Relaxed structures: C2F6S

Hydrostatic pressure was applied to C2F6S. The atoms and the lattice relaxed at each pressure.

C2F6S (P21/m), relaxed in r2SCAN+D3(BJ) (our DFT code):
{"group": "P2_1/m", "cell": {"a": 5.637, "b": 7.197, "c": 6.167, "beta": 103.93}, "sites": [["C", "2e", 0.0309, 0.75, 0.1794], ["C", "2e", 0.1917, 0.25, 0.995], ["F", "2e", 0.2333, 0.75, 0.0982], ["F", "2e", 0.3189, 0.25, 0.4436], ["F", "4f", 0.0486, 0.5999, 0.3134], ["F", "4f", 0.4331, 0.5924, 0.7346], ["S", "2e", 0.3718, 0.25, 0.2048]]}

C2F6S (P21/m), relaxed in rVV10 (our DFT code):
{"group": "P2_1/m", "cell": {"a": 5.703, "b": 7.156, "c": 6.164, "beta": 103.9}, "sites": [["C", "2e", 0.0223, 0.75, 0.1735], ["C", "2e", 0.2059, 0.25, 0.9922], ["F", "2e", 0.2184, 0.75, 0.0801], ["F", "2e", 0.3208, 0.25, 0.4543], ["F", "4f", 0.0474, 0.5965, 0.3103], ["F", "4f", 0.4244, 0.5882, 0.7263], ["S", "2e", 0.3775, 0.25, 0.2095]]}

C2F6S (P21/m), relaxed in BEEF-vdW (VASP):
{"group": "P2_1/m", "cell": {"a": 5.853, "b": 7.376, "c": 6.184, "beta": 104.68}, "sites": [["C", "2e", 0.0127, 0.75, 0.1729], ["C", "2e", 0.2092, 0.25, 0.9957], ["F", "2e", 0.2055, 0.75, 0.083], ["F", "2e", 0.3328, 0.25, 0.4548], ["F", "4f", 0.0367, 0.6008, 0.3095], ["F", "4f", 0.4254, 0.5937, 0.7279], ["S", "2e", 0.3814, 0.25, 0.2099]]}

C2F6S (P21/m), relaxed in PBEsol+D3(BJ) (GPAW):
{"group": "P2_1/m", "cell": {"a": 5.606, "b": 7.396, "c": 6.371, "beta": 104.61}, "sites": [["C", "2e", 0.0312, 0.75, 0.1774], ["C", "2e", 0.1883, 0.25, 0.9997], ["F", "2e", 0.241, 0.75, 0.1075], ["F", "2e", 0.3233, 0.25, 0.437], ["F", "4f", 0.0433, 0.603, 0.3069], ["F", "4f", 0.4263, 0.5953, 0.7364], ["S", "2e", 0.375, 0.25, 0.2038]]}

C2F6S (P21/m), relaxed in r2SCAN+rVV10 (our DFT code):
{"group": "P2_1/m", "cell": {"a": 5.572, "b": 7.083, "c": 6.102, "beta": 103.71}, "sites": [["C", "2e", 0.0326, 0.75, 0.1804], ["C", "2e", 0.1927, 0.25, 0.9945], ["F", "2e", 0.2371, 0.75, 0.0971], ["F", "2e", 0.3201, 0.25, 0.4482], ["F", "4f", 0.051, 0.5975, 0.3159], ["F", "4f", 0.4291, 0.5898, 0.7325], ["S", "2e", 0.3738, 0.25, 0.2067]]}

C2F6S (P21/m), relaxed in HSE06+D3(BJ) (our DFT code):
{"group": "P2_1/m", "cell": {"a": 5.586, "b": 7.584, "c": 6.454, "beta": 104.93}, "sites": [["C", "2e", 0.0356, 0.75, 0.1846], ["C", "2e", 0.1712, 0.25, 0.0038], ["F", "2e", 0.254, 0.75, 0.1338], ["F", "2e", 0.3234, 0.25, 0.4244], ["F", "4f", 0.0354, 0.6083, 0.3081], ["F", "4f", 0.4359, 0.6011, 0.7485], ["S", "2e", 0.3676, 0.25, 0.1966]]}

C2F6S (P21/m), relaxed in LDA (CP2K):
{"group": "P2_1/m", "cell": {"a": 5.311, "b": 7.055, "c": 6.099, "beta": 103.62}, "sites": [["C", "2e", 0.0451, 0.75, 0.187], ["C", "2e", 0.1708, 0.25, 0.0035], ["F", "2e", 0.2757, 0.75, 0.1267], ["F", "2e", 0.3246, 0.25, 0.4523], ["F", "4f", 0.0487, 0.5965, 0.3209], ["F", "4f", 0.4177, 0.5877, 0.7355], ["S", "2e", 0.3738, 0.25, 0.2073]]}

C2F6S (P21/m), at 1 GPa, relaxed in r2SCAN+D3(BJ) (our DFT code):
{"group": "P2_1/m", "cell": {"a": 5.48, "b": 6.993, "c": 6.041, "beta": 103.39}, "sites": [["C", "2e", 0.0351, 0.75, 0.1818], ["C", "2e", 0.1905, 0.25, 0.9963], ["F", "2e", 0.2453, 0.75, 0.1006], ["F", "2e", 0.3216, 0.25, 0.4525], ["F", "4f", 0.0514, 0.5957, 0.3183], ["F", "4f", 0.4248, 0.5878, 0.7316], ["S", "2e", 0.3754, 0.25, 0.2085]]}

C2F6S (P21/m), at 1 GPa, relaxed in rVV10 (our DFT code):
{"group": "P2_1/m", "cell": {"a": 5.543, "b": 6.98, "c": 6.07, "beta": 103.47}, "sites": [["C", "2e", 0.029, 0.75, 0.1779], ["C", "2e", 0.2013, 0.25, 0.9928], ["F", "2e", 0.2344, 0.75, 0.0873], ["F", "2e", 0.3228, 0.25, 0.4599], ["F", "4f", 0.0513, 0.5928, 0.3164], ["F", "4f", 0.4179, 0.5841, 0.7264], ["S", "2e", 0.3791, 0.25, 0.2107]]}

C2F6S (P21/m), at 1 GPa, relaxed in r2SCAN+rVV10 (our DFT code):
{"group": "P2_1/m", "cell": {"a": 5.437, "b": 6.923, "c": 5.999, "beta": 103.25}, "sites": [["C", "2e", 0.0374, 0.75, 0.1829], ["C", "2e", 0.1897, 0.25, 0.9961], ["F", "2e", 0.2494, 0.75, 0.1008], ["F", "2e", 0.3228, 0.25, 0.4555], ["F", "4f", 0.0537, 0.5942, 0.3203], ["F", "4f", 0.4226, 0.5861, 0.7313], ["S", "2e", 0.3762, 0.25, 0.2092]]}

C2F6S (P21/m), at 1 GPa, relaxed in HSE06+D3(BJ) (our DFT code):
{"group": "P2_1/m", "cell": {"a": 5.47, "b": 7.222, "c": 6.177, "beta": 104.1}, "sites": [["C", "2e", 0.0387, 0.75, 0.1857], ["C", "2e", 0.1747, 0.25, 0.0048], ["F", "2e", 0.2584, 0.75, 0.1256], ["F", "2e", 0.3308, 0.25, 0.4424], ["F", "4f", 0.0418, 0.6014, 0.3156], ["F", "4f", 0.4262, 0.5938, 0.7426], ["S", "2e", 0.3743, 0.25, 0.2034]]}

C2F6S (P21/m), at 1 GPa, relaxed in LDA (CP2K):
{"group": "P2_1/m", "cell": {"a": 5.268, "b": 6.873, "c": 5.974, "beta": 103.09}, "sites": [["C", "2e", 0.0454, 0.75, 0.1878], ["C", "2e", 0.1738, 0.25, 0.0023], ["F", "2e", 0.2754, 0.75, 0.1212], ["F", "2e", 0.3315, 0.25, 0.4596], ["F", "4f", 0.0515, 0.5927, 0.325], ["F", "4f", 0.4122, 0.5836, 0.7366], ["S", "2e", 0.3784, 0.25, 0.2082]]}

C2F6S (P21/m), at 2 GPa, relaxed in r2SCAN+D3(BJ) (our DFT code):
{"group": "P2_1/m", "cell": {"a": 5.362, "b": 6.883, "c": 5.977, "beta": 103.14}, "sites": [["C", "2e", 0.0415, 0.75, 0.1853], ["C", "2e", 0.184, 0.25, 0.9981], ["F", "2e", 0.2598, 0.75, 0.1082], ["F", "2e", 0.3261, 0.25, 0.4566], ["F", "4f", 0.0543, 0.5934, 0.3226], ["F", "4f", 0.4193, 0.5853, 0.734], ["S", "2e", 0.3769, 0.25, 0.2086]]}

C2F6S (P21/m), at 2 GPa, relaxed in rVV10 (our DFT code):
{"group": "P2_1/m", "cell": {"a": 5.414, "b": 6.889, "c": 6.02, "beta": 103.23}, "sites": [["C", "2e", 0.0371, 0.75, 0.1821], ["C", "2e", 0.192, 0.25, 0.9956], ["F", "2e", 0.2532, 0.75, 0.0987], ["F", "2e", 0.3269, 0.25, 0.4634], ["F", "4f", 0.0542, 0.5909, 0.3211], ["F", "4f", 0.4132, 0.5819, 0.7295], ["S", "2e", 0.3794, 0.25, 0.2107]]}

C2F6S (P21/m), at 2 GPa, relaxed in r2SCAN+rVV10 (our DFT code):
{"group": "P2_1/m", "cell": {"a": 5.323, "b": 6.833, "c": 5.946, "beta": 102.98}, "sites": [["C", "2e", 0.0436, 0.75, 0.1859], ["C", "2e", 0.1833, 0.25, 0.9979], ["F", "2e", 0.2636, 0.75, 0.1081], ["F", "2e", 0.326, 0.25, 0.4589], ["F", "4f", 0.0565, 0.5923, 0.3241], ["F", "4f", 0.4177, 0.584, 0.7333], ["S", "2e", 0.3771, 0.25, 0.2094]]}

C2F6S (P21/m), at 2 GPa, relaxed in HSE06+D3(BJ) (our DFT code):
{"group": "P2_1/m", "cell": {"a": 5.386, "b": 7.043, "c": 6.055, "beta": 103.62}, "sites": [["C", "2e", 0.0417, 0.75, 0.1865], ["C", "2e", 0.1752, 0.25, 0.0049], ["F", "2e", 0.2637, 0.75, 0.1223], ["F", "2e", 0.3328, 0.25, 0.4501], ["F", "4f", 0.0461, 0.5979, 0.3193], ["F", "4f", 0.4214, 0.59, 0.7404], ["S", "2e", 0.3768, 0.25, 0.2061]]}

C2F6S (P21/m), at 2 GPa, relaxed in LDA (CP2K):
{"group": "P2_1/m", "cell": {"a": 5.168, "b": 6.801, "c": 5.924, "beta": 102.85}, "sites": [["C", "2e", 0.0513, 0.75, 0.1898], ["C", "2e", 0.1686, 0.25, 0.0033], ["F", "2e", 0.2878, 0.75, 0.1258], ["F", "2e", 0.3324, 0.25, 0.4628], ["F", "4f", 0.0553, 0.5911, 0.3278], ["F", "4f", 0.4083, 0.5821, 0.7372], ["S", "2e", 0.3784, 0.25, 0.2088]]}

C2F6S (P21/m), at 3 GPa, relaxed in r2SCAN+D3(BJ) (our DFT code):
{"group": "P2_1/m", "cell": {"a": 5.28, "b": 6.801, "c": 5.925, "beta": 102.89}, "sites": [["C", "2e", 0.0458, 0.75, 0.187], ["C", "2e", 0.18, 0.25, 0.9993], ["F", "2e", 0.2693, 0.75, 0.1118], ["F", "2e", 0.3283, 0.25, 0.4599], ["F", "4f", 0.0567, 0.5917, 0.3253], ["F", "4f", 0.4157, 0.5833, 0.7349], ["S", "2e", 0.3777, 0.25, 0.2092]]}

C2F6S (P21/m), at 3 GPa, relaxed in rVV10 (our DFT code):
{"group": "P2_1/m", "cell": {"a": 5.32, "b": 6.823, "c": 5.977, "beta": 103.0}, "sites": [["C", "2e", 0.0432, 0.75, 0.1847], ["C", "2e", 0.185, 0.25, 0.9976], ["F", "2e", 0.2666, 0.75, 0.1058], ["F", "2e", 0.3295, 0.25, 0.466], ["F", "4f", 0.0567, 0.5896, 0.3242], ["F", "4f", 0.4099, 0.5803, 0.7317], ["S", "2e", 0.3794, 0.25, 0.2106]]}

C2F6S (P21/m), at 3 GPa, relaxed in r2SCAN+rVV10 (our DFT code):
{"group": "P2_1/m", "cell": {"a": 5.243, "b": 6.761, "c": 5.903, "beta": 102.78}, "sites": [["C", "2e", 0.048, 0.75, 0.1877], ["C", "2e", 0.179, 0.25, 0.9992], ["F", "2e", 0.2733, 0.75, 0.1123], ["F", "2e", 0.3286, 0.25, 0.4618], ["F", "4f", 0.0587, 0.5908, 0.3266], ["F", "4f", 0.4141, 0.5823, 0.7347], ["S", "2e", 0.378, 0.25, 0.2097]]}

C2F6S (P21/m), at 3 GPa, relaxed in HSE06+D3(BJ) (our DFT code):
{"group": "P2_1/m", "cell": {"a": 5.309, "b": 6.921, "c": 5.988, "beta": 103.32}, "sites": [["C", "2e", 0.045, 0.75, 0.1878], ["C", "2e", 0.1748, 0.25, 0.0041], ["F", "2e", 0.2696, 0.75, 0.1214], ["F", "2e", 0.3334, 0.25, 0.4537], ["F", "4f", 0.05, 0.5954, 0.3222], ["F", "4f", 0.4175, 0.5872, 0.7398], ["S", "2e", 0.3783, 0.25, 0.207]]}

C2F6S (P21/m), at 3 GPa, relaxed in LDA (CP2K):
{"group": "P2_1/m", "cell": {"a": 5.134, "b": 6.711, "c": 5.873, "beta": 102.48}, "sites": [["C", "2e", 0.0521, 0.75, 0.1893], ["C", "2e", 0.1696, 0.25, 0.0031], ["F", "2e", 0.2889, 0.75, 0.1221], ["F", "2e", 0.3319, 0.25, 0.4659], ["F", "4f", 0.057, 0.5893, 0.3287], ["F", "4f", 0.4071, 0.5798, 0.7364], ["S", "2e", 0.3791, 0.25, 0.2099]]}

C2F6S (P21/m), at 4 GPa, relaxed in r2SCAN+D3(BJ) (our DFT code):
{"group": "P2_1/m", "cell": {"a": 5.208, "b": 6.739, "c": 5.889, "beta": 102.69}, "sites": [["C", "2e", 0.0497, 0.75, 0.1884], ["C", "2e", 0.1763, 0.25, 0.0004], ["F", "2e", 0.2779, 0.75, 0.1151], ["F", "2e", 0.3299, 0.25, 0.4622], ["F", "4f", 0.0589, 0.5905, 0.3273], ["F", "4f", 0.4126, 0.5819, 0.7359], ["S", "2e", 0.3783, 0.25, 0.2095]]}

C2F6S (P21/m), at 4 GPa, relaxed in rVV10 (our DFT code):
{"group": "P2_1/m", "cell": {"a": 5.245, "b": 6.77, "c": 5.941, "beta": 102.76}, "sites": [["C", "2e", 0.0479, 0.75, 0.1864], ["C", "2e", 0.1794, 0.25, 0.9995], ["F", "2e", 0.2771, 0.75, 0.1109], ["F", "2e", 0.331, 0.25, 0.4682], ["F", "4f", 0.0587, 0.5885, 0.3264], ["F", "4f", 0.4074, 0.579, 0.7332], ["S", "2e", 0.3792, 0.25, 0.2108]]}

C2F6S (P21/m), at 4 GPa, relaxed in BEEF-vdW (VASP):
{"group": "P2_1/m", "cell": {"a": 5.411, "b": 6.923, "c": 5.991, "beta": 103.39}, "sites": [["C", "2e", 0.0365, 0.75, 0.1814], ["C", "2e", 0.1875, 0.25, 0.0012], ["F", "2e", 0.2566, 0.75, 0.1037], ["F", "2e", 0.333, 0.25, 0.4654], ["F", "4f", 0.0501, 0.5918, 0.3206], ["F", "4f", 0.4142, 0.5837, 0.7312], ["S", "2e", 0.3797, 0.25, 0.2119]]}

C2F6S (P21/m), at 4 GPa, relaxed in PBEsol+D3(BJ) (GPAW):
{"group": "P2_1/m", "cell": {"a": 5.225, "b": 6.729, "c": 5.93, "beta": 102.69}, "sites": [["C", "2e", 0.0484, 0.75, 0.1866], ["C", "2e", 0.178, 0.25, 0.0002], ["F", "2e", 0.2763, 0.75, 0.1126], ["F", "2e", 0.3307, 0.25, 0.4628], ["F", "4f", 0.0575, 0.5893, 0.3251], ["F", "4f", 0.4097, 0.5803, 0.7353], ["S", "2e", 0.3801, 0.25, 0.2099]]}

C2F6S (P21/m), at 4 GPa, relaxed in r2SCAN+rVV10 (our DFT code):
{"group": "P2_1/m", "cell": {"a": 5.176, "b": 6.705, "c": 5.869, "beta": 102.58}, "sites": [["C", "2e", 0.0519, 0.75, 0.1892], ["C", "2e", 0.1748, 0.25, 0.0005], ["F", "2e", 0.282, 0.75, 0.1161], ["F", "2e", 0.3304, 0.25, 0.4638], ["F", "4f", 0.0606, 0.5897, 0.3286], ["F", "4f", 0.4112, 0.581, 0.736], ["S", "2e", 0.3784, 0.25, 0.2098]]}

C2F6S (P21/m), at 4 GPa, relaxed in HSE06+D3(BJ) (our DFT code):
{"group": "P2_1/m", "cell": {"a": 5.234, "b": 6.843, "c": 5.939, "beta": 103.03}, "sites": [["C", "2e", 0.0486, 0.75, 0.1887], ["C", "2e", 0.1722, 0.25, 0.0049], ["F", "2e", 0.2773, 0.75, 0.1228], ["F", "2e", 0.3333, 0.25, 0.4567], ["F", "4f", 0.0526, 0.5938, 0.324], ["F", "4f", 0.4147, 0.5856, 0.7393], ["S", "2e", 0.3787, 0.25, 0.2081]]}

C2F6S (P21/m), at 4 GPa, relaxed in LDA (CP2K):
{"group": "P2_1/m", "cell": {"a": 5.065, "b": 6.663, "c": 5.843, "beta": 102.3}, "sites": [["C", "2e", 0.0566, 0.75, 0.1908], ["C", "2e", 0.1655, 0.25, 0.0035], ["F", "2e", 0.2979, 0.75, 0.1252], ["F", "2e", 0.3319, 0.25, 0.4674], ["F", "4f", 0.0602, 0.5883, 0.3308], ["F", "4f", 0.4049, 0.5787, 0.7373], ["S", "2e", 0.3786, 0.25, 0.2099]]}
